Relaxed structures: Fm-3m Au(111) on Fmmm Rb2P3(111)

15 cells of Au(111) on 2 of Rb2P3(111), with [10-1] along [10-1]; the film is strained by −0.6% and −4.0% in the plane and +3.1% along its normal. The learned potential PET-MAD placed the film on the substrate, for up to three pairs of terminations. DFT then relaxed up to 6 Å on each side of the interface, with the rest of the substrate held and the rest of the film rigid, and the same atoms of each slab alone.

The interface (Au75P48Rb32), relaxed in r2SCAN+rVV10:
155
Lattice="3.0588 7.9866 0 -10.0643 7.9866 0 0 0 48" pbc="T T F"
P -0.081 0.914 6.951
P -3.584 8.901 6.951
Rb -6.836 10.027 6.959
Rb -0.275 10.027 6.959
Rb -1.487 6.059 7.262
Rb -4.99 14.045 7.262
P -0.123 2.894 7.765
P -4.804 7.362 7.809
P 1.757 7.362 7.809
P -3.626 10.881 7.765
P -1.357 3.353 9.482
P -6.112 7.828 9.46
P 0.449 7.828 9.46
P -4.86 11.339 9.482
Rb -4.637 4.693 10.158
Rb -8.14 12.68 10.158
Rb -9.445 8.649 10.344
Rb -2.884 8.649 10.344
P -6.122 9.805 10.325
P 0.439 9.805 10.325
P -3.125 6.284 12.939
Rb -6.363 7.463 12.934
Rb 0.199 7.463 12.934
P -6.627 14.27 12.939
Rb -1.11 3.385 13.122
Rb -4.613 11.372 13.122
P -4.391 4.736 13.729
P -7.893 12.723 13.729
P -9.686 8.242 13.819
P -3.125 8.242 13.819
P -5.656 5.173 15.411
P 0.905 5.173 15.411
P -4.391 8.679 15.501
P 2.171 8.679 15.501
Rb -7.671 10.03 16.108
Rb -1.11 10.03 16.108
Rb -2.418 5.952 16.296
P -5.657 7.131 16.291
P 0.905 7.131 16.291
Rb -5.921 13.939 16.296
P -2.681 3.601 18.911
Rb -5.919 4.78 18.905
Rb 0.643 4.78 18.905
P -6.184 11.587 18.911
Rb -0.666 0.702 19.093
Rb -4.169 8.689 19.093
P -7.449 10.039 19.7
P -0.888 10.039 19.7
P -2.681 5.559 19.791
P -6.184 13.545 19.791
P -8.715 10.477 21.382
P -2.154 10.477 21.382
P -3.947 5.996 21.472
P -7.449 13.983 21.472
Rb -7.227 7.347 22.079
Rb -0.666 7.347 22.079
Rb -1.974 3.269 22.267
P -5.213 4.449 22.262
P 1.349 4.449 22.262
Rb -5.477 11.256 22.267
P -5.76 8.914 24.817
P 0.83 8.917 24.874
Rb -8.97 10.084 24.917
Rb -2.411 10.128 24.908
Rb -3.662 6.019 25.107
Rb -7.236 13.954 25.13
P -6.976 7.336 25.619
P -2.252 2.902 25.721
P -0.477 7.423 25.695
P -5.736 10.818 25.802
P -8.222 7.717 27.344
P -3.39 3.376 27.499
P -1.559 7.811 27.534
P -6.955 11.229 27.542
Rb -0.198 4.66 28.077
Rb -4.888 8.423 28.125
Rb -3.83 12.667 28.071
Rb 1.651 8.599 28.169
P -1.707 9.864 28.244
P -8.127 9.611 28.4
Au -7.452 9.056 30.733
Au -1.764 10.08 30.693
Au -3.847 4.78 31.02
Au 1.826 5.849 31.042
Au -6.421 11.731 31.018
Au -2.01 2.665 31.086
Au 0.795 3.214 31.14
Au -5.66 6.901 31.1
Au -2.855 7.431 31.089
Au 0 7.944 31.122
Au -5.421 14.373 31.054
Au -0.232 0.515 31.233
Au -1.039 5.329 31.177
Au -4.62 9.597 31.196
Au -3.584 12.229 31.228
Au -3.671 3.176 33.463
Au -7.255 7.48 33.478
Au -1.603 8.528 33.489
Au -6.263 10.11 33.502
Au -8.03 12.252 33.544
Au -0.814 3.715 33.589
Au -5.437 5.335 33.595
Au -2.625 5.844 33.577
Au 0.215 6.391 33.588
Au -4.426 7.988 33.577
Au 1.214 9.057 33.577
Au -9.038 9.592 33.55
Au -3.385 10.638 33.575
Au -5.215 12.772 33.574
Au -7.009 14.9 33.585
Au -0.572 2.148 35.978
Au -2.381 4.278 35.978
Au 0.447 4.81 35.978
Au -7.019 5.875 35.978
Au -4.19 6.408 35.978
Au -1.362 6.94 35.978
Au 1.467 7.473 35.978
Au -8.827 8.005 35.978
Au -5.999 8.538 35.978
Au -3.17 9.07 35.978
Au -0.342 9.602 35.978
Au -7.808 10.667 35.978
Au -4.979 11.2 35.978
Au -2.151 11.732 35.978
Au -6.788 13.329 35.978
Au -0.309 0.545 38.43
Au -2.118 2.675 38.43
Au 0.71 3.208 38.43
Au -3.927 4.805 38.43
Au -1.099 5.337 38.43
Au 1.73 5.87 38.43
Au -5.736 6.935 38.43
Au -2.908 7.467 38.43
Au -0.079 8 38.43
Au -7.545 9.064 38.43
Au -4.717 9.597 38.43
Au -1.888 10.129 38.43
Au -6.525 11.727 38.43
Au -3.697 12.259 38.43
Au -5.506 14.389 38.43
Au -3.665 3.207 40.947
Au -0.836 3.739 40.947
Au -5.474 5.337 40.947
Au -2.645 5.869 40.947
Au 0.183 6.402 40.947
Au -7.283 7.466 40.947
Au -4.454 7.999 40.947
Au -1.625 8.531 40.947
Au 1.203 9.064 40.947
Au -9.091 9.596 40.947
Au -6.263 10.129 40.947
Au -3.434 10.661 40.947
Au -8.072 12.258 40.947
Au -5.243 12.791 40.947
Au -7.052 14.921 40.947

The strained slab of Fm-3m Au(111) alone (Au75), relaxed in r2SCAN+rVV10:
75
Lattice="3.0588 7.9866 0 -10.0643 7.9866 0 0 0 23.04" pbc="T T F"
Au -0.229 0.536 6.643
Au -2.038 2.666 6.643
Au 0.791 3.198 6.643
Au -3.847 4.795 6.643
Au -1.018 5.328 6.644
Au 1.811 5.86 6.644
Au -5.655 6.925 6.643
Au -2.827 7.458 6.643
Au 0.001 7.99 6.643
Au -7.464 9.055 6.643
Au -4.636 9.588 6.643
Au -1.808 10.12 6.643
Au -6.445 11.717 6.643
Au -3.616 12.25 6.644
Au -5.425 14.379 6.644
Au -3.61 3.179 9.103
Au -0.781 3.712 9.103
Au -5.418 5.309 9.103
Au -2.59 5.842 9.103
Au 0.239 6.374 9.103
Au -7.227 7.439 9.103
Au -4.399 7.972 9.103
Au -1.57 8.504 9.103
Au 1.258 9.036 9.103
Au -9.036 9.569 9.103
Au -6.208 10.101 9.103
Au -3.379 10.634 9.103
Au -8.017 12.231 9.103
Au -5.188 12.763 9.103
Au -6.997 14.893 9.103
Au -0.54 2.134 11.524
Au -2.349 4.264 11.524
Au 0.48 4.796 11.524
Au -6.986 5.861 11.524
Au -4.157 6.394 11.524
Au -1.329 6.926 11.524
Au 1.5 7.458 11.524
Au -8.795 7.991 11.524
Au -5.966 8.523 11.524
Au -3.138 9.056 11.524
Au -0.309 9.588 11.524
Au -7.775 10.653 11.524
Au -4.947 11.186 11.524
Au -2.118 11.718 11.524
Au -6.756 13.315 11.524
Au -0.277 0.531 13.976
Au -2.086 2.661 13.976
Au 0.743 3.193 13.976
Au -3.895 4.791 13.976
Au -1.066 5.323 13.976
Au 1.762 5.856 13.976
Au -5.704 6.92 13.976
Au -2.875 7.453 13.976
Au -0.047 7.985 13.976
Au -7.513 9.05 13.976
Au -4.684 9.583 13.976
Au -1.856 10.115 13.976
Au -6.493 11.712 13.976
Au -3.664 12.245 13.976
Au -5.473 14.375 13.976
Au -3.632 3.193 16.493
Au -0.804 3.725 16.493
Au -5.441 5.323 16.493
Au -2.612 5.855 16.493
Au 0.216 6.387 16.493
Au -7.25 7.452 16.493
Au -4.421 7.985 16.493
Au -1.593 8.517 16.493
Au 1.236 9.05 16.493
Au -9.059 9.582 16.493
Au -6.23 10.114 16.493
Au -3.402 10.647 16.493
Au -8.039 12.244 16.493
Au -5.211 12.777 16.493
Au -7.02 14.906 16.493
